Relaxed structures from a DFT study of Sn on Si's site at the antiphase boundary on (110) in SiC (F-43m)

They can include metastable forms and reference structures, such as a clean host or a free molecule. Learned potentials proposed many of the starting structures, and made any amorphous part.

A guest at one site (C176Si175Sn), relaxed in r2SCAN:
352
Lattice="6.1609 -8.7129 0 6.1609 8.7129 0 0 0 34.0665" pbc="T T T"
Si 4.578 -6.317 0.672
Sn 7.701 -6.33 0.669
C 5.999 -5.121 0.679
Si 1.54 -1.966 0.671
Si 4.615 -1.963 0.671
Si 7.701 -1.971 0.672
Si 10.787 -1.963 0.671
C 3.077 -0.873 0.678
C 6.161 -0.881 0.678
C 9.242 -0.881 0.678
Si 4.663 2.396 0.672
Si 7.701 2.388 0.671
C 6.186 3.483 0.678
C 9.217 3.483 0.678
C 3.242 3.592 0.679
C 6.164 7.84 0.678
Si 3.075 -4.14 2.228
Si 6.131 -4.114 2.241
Si 9.271 -4.114 2.241
C 7.701 -3.059 2.209
C 4.602 -3.032 2.224
Si 6.161 0.208 2.226
Si 9.241 0.208 2.226
C 4.619 1.298 2.208
C 7.701 1.297 2.208
C 10.783 1.298 2.208
Si 6.167 4.573 2.228
C 4.639 5.68 2.224
C 7.701 5.664 2.212
Si 6.146 -8.535 2.26
Si 3.095 0.178 2.26
C 1.54 1.183 2.376
Si 4.62 -6.327 3.745
Si 7.701 -1.97 3.747
Si 4.621 2.386 3.745
Si 7.701 2.386 3.743
Si 7.701 -6.338 3.795
C 6.161 -5.24 3.78
Si 1.54 -1.973 3.757
Si 4.62 -1.97 3.764
Si 10.783 -1.97 3.764
C 3.09 -0.899 3.811
C 6.161 -0.883 3.783
C 9.241 -0.883 3.783
C 3.08 3.473 3.78
C 6.161 3.474 3.779
C 9.241 3.474 3.779
C 6.152 7.814 3.811
Si 6.16 -8.501 5.35
Si 3.082 -4.148 5.337
Si 6.163 -4.148 5.339
Si 9.239 -4.148 5.339
C 4.625 -3.07 5.268
C 7.701 -3.064 5.26
Si 3.081 0.212 5.35
Si 6.161 0.214 5.334
Si 9.241 0.214 5.334
C 1.54 1.294 5.304
C 4.62 1.295 5.261
C 7.701 1.296 5.258
C 10.782 1.295 5.261
Si 6.16 4.565 5.337
C 4.616 5.643 5.268
C 7.701 5.645 5.266
Si 4.621 -6.339 6.787
Si 7.701 -6.337 6.813
Si 1.54 -1.984 6.789
Si 4.623 -1.984 6.79
Si 7.701 -1.982 6.785
Si 10.779 -1.984 6.79
Si 4.62 2.374 6.787
Si 7.701 2.374 6.785
C 6.162 -5.246 6.922
C 3.082 -0.891 6.923
C 6.161 -0.888 6.915
C 9.241 -0.888 6.915
C 3.079 3.467 6.922
C 6.16 3.466 6.917
C 9.242 3.466 6.917
C 6.159 7.822 6.923
C 6.161 -4.556 8.406
C 3.081 -0.203 8.407
C 6.161 -0.201 8.402
C 9.241 -0.201 8.402
C 3.08 4.156 8.406
C 6.161 4.155 8.402
C 9.242 4.155 8.402
C 6.161 8.51 8.407
Si 4.621 -3.464 8.535
Si 7.701 -3.463 8.533
Si 1.54 0.891 8.545
Si 4.62 0.891 8.533
Si 7.701 0.892 8.531
Si 10.782 0.891 8.533
Si 4.62 5.249 8.535
Si 7.701 5.248 8.533
Si 6.161 -5.657 9.985
Si 3.08 -1.302 9.985
Si 6.161 -1.301 9.982
Si 9.242 -1.301 9.982
Si 3.08 3.055 9.985
Si 6.161 3.055 9.981
Si 9.242 3.055 9.981
Si 6.161 7.411 9.985
C 4.621 -2.383 10.058
C 7.701 -2.382 10.057
C 1.54 1.974 10.065
C 4.621 1.974 10.056
C 7.701 1.974 10.055
C 10.782 1.974 10.056
C 4.621 6.33 10.058
C 7.701 6.329 10.057
C 6.161 -4.561 11.534
C 3.08 -0.205 11.535
C 6.161 -0.204 11.532
C 9.241 -0.204 11.532
C 3.08 4.152 11.534
C 6.161 4.152 11.533
C 9.241 4.152 11.533
C 6.161 8.508 11.535
Si 4.621 -3.474 11.57
Si 7.701 -3.474 11.569
Si 1.54 0.882 11.574
Si 4.62 0.882 11.569
Si 7.701 0.882 11.568
Si 10.782 0.882 11.569
Si 4.621 5.238 11.57
Si 7.701 5.238 11.569
Si 6.161 -5.654 13.085
C 4.621 -2.385 13.101
C 7.701 -2.385 13.101
Si 3.08 -1.298 13.085
Si 6.161 -1.298 13.084
Si 9.241 -1.298 13.084
C 1.54 1.971 13.104
C 4.62 1.971 13.101
C 7.701 1.971 13.1
C 10.782 1.971 13.101
Si 3.08 3.059 13.085
Si 6.161 3.059 13.084
Si 9.241 3.059 13.084
C 4.621 6.328 13.101
C 7.701 6.327 13.101
Si 6.161 7.415 13.085
C 6.161 -4.562 14.627
Si 4.621 -3.474 14.634
Si 7.701 -3.473 14.633
C 3.08 -0.206 14.627
C 6.161 -0.206 14.626
C 9.241 -0.206 14.626
Si 1.54 0.883 14.635
Si 4.62 0.883 14.633
Si 7.701 0.883 14.633
Si 10.782 0.883 14.633
C 3.08 4.15 14.627
C 6.161 4.15 14.626
C 9.241 4.15 14.626
Si 4.621 5.239 14.634
Si 7.701 5.239 14.633
C 6.161 8.506 14.627
Si 6.161 -5.653 16.169
C 4.621 -2.385 16.169
C 7.701 -2.385 16.169
Si 3.08 -1.297 16.169
Si 6.161 -1.297 16.169
Si 9.241 -1.297 16.169
C 1.54 1.971 16.17
C 4.621 1.971 16.169
C 7.701 1.971 16.169
C 10.782 1.971 16.169
Si 3.08 3.06 16.169
Si 6.161 3.06 16.169
Si 9.241 3.06 16.169
C 4.621 6.328 16.169
C 7.701 6.328 16.169
Si 6.161 7.416 16.169
C 6.161 -4.563 17.712
Si 4.621 -3.474 17.705
Si 7.701 -3.473 17.705
C 3.08 -0.206 17.712
C 6.161 -0.206 17.712
C 9.241 -0.206 17.712
Si 1.54 0.883 17.705
Si 4.621 0.883 17.705
Si 7.701 0.883 17.705
Si 10.782 0.883 17.705
C 3.08 4.15 17.712
C 6.161 4.15 17.712
C 9.241 4.15 17.712
Si 4.621 5.239 17.705
Si 7.701 5.239 17.705
C 6.161 8.506 17.712
C 4.621 -2.385 19.237
C 7.701 -2.385 19.237
C 1.54 1.971 19.237
C 4.621 1.971 19.237
C 7.701 1.971 19.238
C 10.782 1.971 19.237
C 4.621 6.328 19.237
C 7.701 6.327 19.237
Si 6.161 -5.654 19.254
Si 3.08 -1.298 19.254
Si 6.161 -1.298 19.254
Si 9.241 -1.298 19.254
Si 3.08 3.059 19.254
Si 6.161 3.058 19.254
Si 9.241 3.058 19.254
Si 6.161 7.415 19.254
C 6.161 -4.561 20.804
Si 4.621 -3.475 20.769
Si 7.701 -3.474 20.769
C 3.08 -0.205 20.804
C 6.161 -0.205 20.805
C 9.241 -0.205 20.805
Si 1.54 0.882 20.767
Si 4.621 0.882 20.769
Si 7.701 0.882 20.77
Si 10.782 0.882 20.769
C 3.08 4.152 20.804
C 6.161 4.152 20.805
C 9.241 4.152 20.805
Si 4.621 5.238 20.769
Si 7.701 5.238 20.769
C 6.161 8.508 20.804
C 4.621 -2.383 22.281
C 7.701 -2.382 22.281
C 1.54 1.974 22.278
C 4.621 1.974 22.281
C 7.701 1.974 22.282
C 10.782 1.974 22.281
C 4.621 6.33 22.281
C 7.701 6.33 22.281
Si 6.161 -5.658 22.354
Si 3.08 -1.302 22.354
Si 6.161 -1.301 22.356
Si 9.241 -1.301 22.356
Si 3.08 3.055 22.354
Si 6.161 3.055 22.356
Si 9.241 3.055 22.356
Si 6.161 7.411 22.354
Si 4.621 -3.465 23.804
Si 7.701 -3.464 23.804
Si 1.54 0.892 23.8
Si 4.62 0.892 23.804
Si 7.701 0.892 23.805
Si 10.782 0.892 23.804
Si 4.62 5.248 23.804
Si 7.701 5.248 23.804
C 6.161 -4.558 23.933
C 3.08 -0.202 23.932
C 6.161 -0.202 23.935
C 9.241 -0.202 23.935
C 3.08 4.155 23.933
C 6.161 4.154 23.935
C 9.242 4.154 23.935
C 6.161 8.511 23.932
C 6.161 -5.245 25.418
C 3.081 -0.891 25.416
C 6.161 -0.889 25.421
C 9.241 -0.889 25.421
C 3.08 3.468 25.418
C 6.161 3.466 25.42
C 9.241 3.466 25.42
C 6.16 7.822 25.416
Si 4.621 -6.339 25.55
Si 7.701 -6.339 25.54
Si 1.54 -1.984 25.548
Si 4.621 -1.983 25.548
Si 10.781 -1.983 25.548
Si 4.62 2.373 25.55
Si 7.701 -1.982 25.55
Si 7.701 2.373 25.551
Si 6.161 -8.504 26.993
Si 3.081 -4.147 26.999
Si 6.161 -4.145 26.997
Si 9.241 -4.145 26.997
Si 3.081 0.209 26.993
Si 6.161 0.211 27
Si 9.241 0.211 27
Si 6.161 4.566 26.999
C 4.621 -3.065 27.071
C 7.701 -3.064 27.074
C 1.54 1.29 27.058
C 4.62 1.291 27.073
C 7.701 1.292 27.075
C 10.782 1.291 27.073
C 4.62 5.648 27.071
C 7.701 5.647 27.072
C 6.162 -5.243 28.546
C 3.081 -0.888 28.543
C 3.079 3.47 28.546
C 6.16 7.824 28.543
Si 4.621 -6.329 28.586
Si 7.701 -6.33 28.564
Si 1.54 -1.974 28.583
Si 4.622 -1.975 28.583
Si 7.701 -1.972 28.588
Si 10.78 -1.975 28.583
C 6.161 -0.885 28.553
C 9.241 -0.885 28.553
Si 4.62 2.384 28.586
Si 7.701 2.384 28.588
C 6.161 3.47 28.551
C 9.242 3.47 28.551
Si 6.161 -8.505 30.09
Si 3.082 -4.151 30.103
Si 6.163 -4.152 30.1
Si 9.239 -4.152 30.1
C 4.625 -3.068 30.114
C 7.701 -3.062 30.121
Si 3.081 0.208 30.09
Si 6.161 0.209 30.105
Si 9.241 0.209 30.105
C 1.54 1.296 30.08
C 4.62 1.297 30.121
C 7.701 1.298 30.123
C 10.782 1.297 30.121
Si 6.16 4.562 30.103
C 4.616 5.645 30.114
C 7.701 5.647 30.116
Si 7.701 -6.339 31.608
Si 1.54 -1.975 31.646
Si 4.62 -1.972 31.639
Si 10.782 -1.972 31.639
C 3.09 -0.898 31.621
C 6.161 -0.882 31.649
C 9.241 -0.882 31.649
C 6.151 7.815 31.621
Si 4.62 -6.328 31.657
C 6.162 -5.239 31.651
Si 7.701 -1.972 31.656
Si 4.621 2.385 31.657
Si 7.701 2.385 31.659
C 3.08 3.474 31.651
C 6.161 3.476 31.652
C 9.241 3.476 31.652
C 1.54 1.182 33.03
Si 6.146 -8.536 33.163
Si 3.075 -4.141 33.195
Si 6.131 -4.116 33.182
Si 9.271 -4.116 33.182
C 7.701 -3.06 33.198
C 4.602 -3.034 33.182
Si 3.095 0.177 33.163
Si 6.161 0.206 33.197
Si 9.241 0.206 33.197
C 4.619 1.298 33.198
C 7.701 1.297 33.198
C 10.783 1.298 33.198
Si 6.167 4.572 33.195
C 4.639 5.679 33.182
C 7.701 5.663 33.194

A guest at one site (C176Si175Sn), relaxed in r2SCAN:
352
Lattice="6.1609 -8.7129 0 6.1609 8.7129 0 0 0 34.0665" pbc="T T T"
Si 4.621 -6.328 0.67
Si 7.701 -6.328 0.67
C 6.161 -5.239 0.677
Si 1.54 -1.972 0.671
Si 4.621 -1.971 0.67
Si 7.701 -1.971 0.67
Si 10.782 -1.972 0.671
C 3.081 -0.882 0.677
C 6.161 -0.882 0.677
C 9.242 -0.882 0.677
Si 4.621 2.385 0.671
Si 7.701 2.385 0.671
C 3.081 3.474 0.677
C 6.161 3.474 0.678
C 9.242 3.474 0.677
C 6.161 7.83 0.677
Si 6.161 -8.504 2.22
Si 3.081 -4.147 2.22
Si 6.161 -4.147 2.218
Si 9.241 -4.147 2.22
C 4.621 -3.06 2.203
C 7.701 -3.06 2.203
Si 3.081 0.209 2.22
Si 6.161 0.209 2.22
Si 9.242 0.209 2.22
C 1.54 1.296 2.203
C 4.621 1.297 2.203
C 7.701 1.297 2.203
C 10.782 1.296 2.203
Si 6.161 4.565 2.22
C 4.621 5.653 2.203
C 7.701 5.653 2.203
Si 4.621 -6.327 3.734
Si 7.701 -6.327 3.734
Si 1.541 -1.971 3.735
Si 4.621 -1.97 3.734
Si 7.701 -1.97 3.734
Si 10.782 -1.971 3.735
Si 4.621 2.386 3.735
Si 7.701 2.386 3.735
C 6.161 -5.241 3.768
C 3.081 -0.884 3.77
C 6.161 -0.884 3.771
C 9.242 -0.884 3.77
C 3.081 3.472 3.771
C 6.161 3.472 3.771
C 9.242 3.472 3.771
C 6.161 7.828 3.771
C 4.621 -3.062 5.245
C 7.701 -3.062 5.245
C 1.541 1.293 5.246
C 4.621 1.294 5.248
C 7.701 1.294 5.248
C 10.782 1.293 5.246
C 4.621 5.65 5.248
C 7.701 5.65 5.248
Si 6.161 -8.501 5.321
Si 3.081 -4.144 5.321
Si 6.161 -4.144 5.317
Si 9.241 -4.144 5.321
Si 3.081 0.213 5.321
Si 6.161 0.213 5.321
Si 9.242 0.213 5.321
Si 6.161 4.569 5.322
Si 4.622 -6.337 6.768
Si 7.701 -6.337 6.768
Si 1.541 -1.981 6.771
Si 4.621 -1.98 6.768
Si 7.702 -1.98 6.768
Si 10.782 -1.981 6.771
Si 4.621 2.376 6.771
Si 7.702 2.376 6.771
C 6.161 -5.243 6.891
C 3.08 -0.887 6.899
C 6.161 -0.887 6.9
C 9.242 -0.887 6.899
C 3.08 3.469 6.901
C 6.161 3.469 6.902
C 9.242 3.469 6.901
C 6.161 7.825 6.901
C 6.161 -4.556 8.372
C 3.08 -0.199 8.384
C 6.161 -0.198 8.385
C 9.242 -0.199 8.384
C 3.081 4.157 8.386
C 6.161 4.157 8.388
C 9.242 4.157 8.386
C 6.161 8.512 8.387
Si 4.62 -3.462 8.511
Si 7.702 -3.462 8.511
Si 1.54 0.893 8.514
Si 4.62 0.895 8.517
Si 7.702 0.895 8.517
Si 10.782 0.893 8.514
Si 4.621 5.25 8.517
Si 7.701 5.25 8.518
Si 6.161 -5.655 9.944
C 4.62 -2.378 10.033
C 7.702 -2.378 10.033
Si 3.079 -1.298 9.963
Si 6.161 -1.298 9.963
Si 9.243 -1.298 9.963
C 1.539 1.976 10.036
C 4.621 1.976 10.041
C 7.702 1.976 10.041
C 10.783 1.976 10.036
Si 3.08 3.057 9.966
Si 6.161 3.057 9.968
Si 9.242 3.057 9.966
C 4.621 6.331 10.042
C 7.701 6.331 10.043
Si 6.161 7.412 9.968
C 6.161 -4.56 11.478
Si 4.621 -3.473 11.541
Si 7.702 -3.473 11.541
C 3.077 -0.198 11.512
C 6.161 -0.2 11.515
C 9.246 -0.198 11.512
C 3.08 4.151 11.519
C 6.161 4.151 11.521
C 9.242 4.151 11.519
C 6.161 8.509 11.52
Si 1.539 0.886 11.551
Si 4.62 0.885 11.554
Si 7.702 0.885 11.554
Si 10.784 0.886 11.551
Si 4.621 5.238 11.556
Si 7.701 5.238 11.556
Si 6.161 -5.645 13.023
C 4.611 -2.37 13.062
C 7.711 -2.37 13.062
Si 3.081 -1.298 13.055
Si 6.161 -1.295 13.063
Si 9.241 -1.298 13.055
C 1.54 1.971 13.091
C 4.621 1.969 13.092
C 7.701 1.969 13.092
C 10.783 1.971 13.091
Si 3.081 3.058 13.074
Si 6.161 3.058 13.076
Si 9.241 3.058 13.074
C 4.621 6.327 13.089
C 7.701 6.327 13.089
Si 6.161 7.415 13.073
C 6.161 -4.451 14.451
Si 4.606 -3.444 14.593
Si 7.716 -3.444 14.593
C 3.099 -0.233 14.605
C 6.161 -0.216 14.617
C 9.223 -0.233 14.605
Si 1.57 0.85 14.612
Si 10.752 0.85 14.612
Si 4.627 0.876 14.625
Si 7.696 0.876 14.625
C 3.079 4.148 14.621
C 6.161 4.15 14.622
C 9.243 4.148 14.621
Si 4.621 5.241 14.627
Si 7.701 5.241 14.627
C 6.161 8.506 14.621
Sn 6.161 -5.649 16.168
C 4.625 -2.396 16.168
C 7.697 -2.396 16.168
Si 3.086 -1.305 16.168
Si 6.161 -1.302 16.168
Si 9.236 -1.305 16.168
C 1.702 1.853 16.168
C 10.621 1.853 16.168
C 4.646 1.963 16.168
C 7.677 1.963 16.168
Si 3.123 3.048 16.168
Si 9.199 3.048 16.168
Si 6.161 3.057 16.168
C 4.621 6.326 16.168
C 7.702 6.326 16.168
Si 6.161 7.416 16.168
Si 4.606 -3.444 17.743
Si 7.716 -3.443 17.743
C 3.099 -0.233 17.731
C 6.161 -0.216 17.719
C 9.224 -0.233 17.731
Si 1.57 0.85 17.724
Si 10.752 0.85 17.724
Si 4.627 0.876 17.711
Si 7.696 0.875 17.711
C 3.08 4.148 17.715
C 6.161 4.15 17.714
C 9.243 4.148 17.715
Si 4.621 5.241 17.709
Si 7.701 5.241 17.709
C 6.161 8.506 17.715
C 6.161 -4.451 17.885
C 1.54 1.971 19.245
C 4.621 1.969 19.244
C 7.701 1.969 19.244
C 10.783 1.971 19.245
C 4.621 6.327 19.247
C 7.701 6.327 19.247
Si 6.161 -5.645 19.313
C 4.611 -2.37 19.274
C 7.711 -2.37 19.274
Si 3.081 -1.297 19.281
Si 6.161 -1.295 19.273
Si 9.241 -1.297 19.281
Si 3.081 3.058 19.262
Si 6.161 3.058 19.26
Si 9.241 3.058 19.262
Si 6.161 7.415 19.263
Si 4.621 -3.473 20.795
Si 7.702 -3.473 20.795
C 3.077 -0.198 20.824
C 6.161 -0.2 20.821
C 9.246 -0.198 20.824
Si 1.539 0.886 20.785
Si 4.62 0.885 20.782
Si 7.703 0.885 20.782
Si 10.784 0.886 20.785
C 3.081 4.151 20.817
C 6.161 4.151 20.815
C 9.242 4.151 20.817
Si 4.622 5.238 20.78
Si 7.701 5.238 20.78
C 6.161 8.509 20.816
C 6.161 -4.56 20.858
C 4.62 -2.378 22.303
C 7.703 -2.378 22.303
C 1.539 1.976 22.3
C 4.621 1.976 22.295
C 7.702 1.976 22.295
C 10.783 1.976 22.3
C 4.621 6.331 22.293
C 7.702 6.331 22.293
Si 6.161 -5.655 22.392
Si 3.079 -1.298 22.373
Si 6.161 -1.298 22.373
Si 9.243 -1.298 22.373
Si 3.08 3.057 22.37
Si 6.161 3.057 22.368
Si 9.242 3.057 22.37
Si 6.161 7.412 22.368
Si 4.621 -3.462 23.825
Si 7.702 -3.462 23.825
Si 1.54 0.893 23.822
Si 4.621 0.895 23.819
Si 7.702 0.895 23.819
Si 10.782 0.893 23.822
Si 4.621 5.25 23.818
Si 7.701 5.25 23.818
C 3.081 4.157 23.95
C 6.161 4.157 23.948
C 9.242 4.157 23.95
C 6.161 8.512 23.949
C 6.161 -4.556 23.964
C 3.08 -0.199 23.952
C 6.161 -0.198 23.951
C 9.242 -0.199 23.952
C 6.161 -5.243 25.445
C 3.081 -0.887 25.437
C 6.161 -0.887 25.436
C 9.242 -0.887 25.437
C 3.08 3.469 25.435
C 6.161 3.469 25.434
C 9.242 3.469 25.435
C 6.161 7.825 25.435
Si 4.622 -6.337 25.568
Si 7.701 -6.337 25.568
Si 1.541 -1.981 25.565
Si 4.621 -1.98 25.568
Si 7.702 -1.98 25.568
Si 10.782 -1.981 25.565
Si 4.621 2.376 25.565
Si 7.702 2.376 25.565
Si 6.161 -8.501 27.014
Si 3.081 -4.144 27.015
Si 6.161 -4.144 27.019
Si 9.241 -4.144 27.015
Si 3.081 0.213 27.015
Si 6.161 0.213 27.015
Si 9.242 0.213 27.015
Si 6.161 4.569 27.014
C 4.621 -3.062 27.091
C 7.701 -3.062 27.091
C 1.541 1.293 27.09
C 4.621 1.294 27.088
C 7.701 1.294 27.088
C 10.782 1.293 27.09
C 4.621 5.65 27.088
C 7.701 5.65 27.088
Si 4.621 -6.327 28.602
Si 7.701 -6.327 28.602
C 6.161 -5.241 28.568
Si 1.541 -1.971 28.601
Si 4.621 -1.97 28.602
Si 7.701 -1.97 28.602
Si 10.782 -1.971 28.601
C 3.081 -0.884 28.566
C 6.161 -0.884 28.565
C 9.242 -0.884 28.566
Si 4.621 2.386 28.601
Si 7.701 2.386 28.601
C 3.081 3.472 28.565
C 6.161 3.472 28.565
C 9.242 3.472 28.565
C 6.161 7.828 28.565
Si 6.161 -8.504 30.116
Si 3.081 -4.147 30.116
Si 6.161 -4.147 30.118
Si 9.242 -4.147 30.116
C 4.621 -3.06 30.133
C 7.701 -3.06 30.133
Si 3.081 0.209 30.116
Si 6.161 0.209 30.116
Si 9.242 0.209 30.116
C 1.54 1.296 30.133
C 4.621 1.297 30.133
C 7.701 1.297 30.133
C 10.782 1.296 30.133
Si 6.161 4.565 30.116
C 4.621 5.653 30.132
C 7.701 5.653 30.132
Si 4.621 -6.328 31.666
Si 7.701 -6.328 31.666
C 6.161 -5.239 31.659
Si 1.541 -1.972 31.665
Si 4.621 -1.972 31.666
Si 7.701 -1.971 31.666
Si 10.782 -1.972 31.665
C 3.081 -0.883 31.659
C 6.161 -0.882 31.659
C 9.242 -0.883 31.659
Si 4.621 2.385 31.665
Si 7.701 2.385 31.665
C 3.081 3.474 31.659
C 6.161 3.474 31.658
C 9.242 3.474 31.659
C 6.161 7.83 31.659
Si 6.161 -8.505 33.201
Si 3.081 -4.148 33.201
Si 6.161 -4.148 33.201
Si 9.242 -4.148 33.201
C 4.621 -3.06 33.201
C 7.701 -3.06 33.201
Si 3.081 0.208 33.201
Si 6.161 0.208 33.201
Si 9.242 0.208 33.201
C 1.54 1.296 33.201
C 4.621 1.296 33.201
C 7.701 1.296 33.201
C 10.782 1.296 33.201
Si 6.161 4.564 33.201
C 4.621 5.653 33.201
C 7.701 5.653 33.201
